Relaxed crystal structures

NbC (Fm-3m), relaxed in r2SCAN:
{"group": "Fm-3m", "cell": {"a": 4.482}, "sites": [["Nb", "4a", 0, 0, 0], ["C", "4b", 0.5, 0.5, 0.5]]}

MoC (Fm-3m), relaxed in r2SCAN:
{"group": "Fm-3m", "cell": {"a": 4.36}, "sites": [["Mo", "4a", 0, 0, 0], ["C", "4b", 0.5, 0.5, 0.5]]}

MoB (Fm-3m), relaxed in r2SCAN:
{"group": "Fm-3m", "cell": {"a": 4.448}, "sites": [["Mo", "4a", 0, 0, 0], ["B", "4b", 0.5, 0.5, 0.5]]}

MoB (P-6m2), relaxed in r2SCAN:
{"group": "P-6m2", "cell": {"a": 2.967, "c": 2.978}, "sites": [["Mo", "1a", 0, 0, 0], ["B", "1d", "1/3", "2/3", 0.5]]}
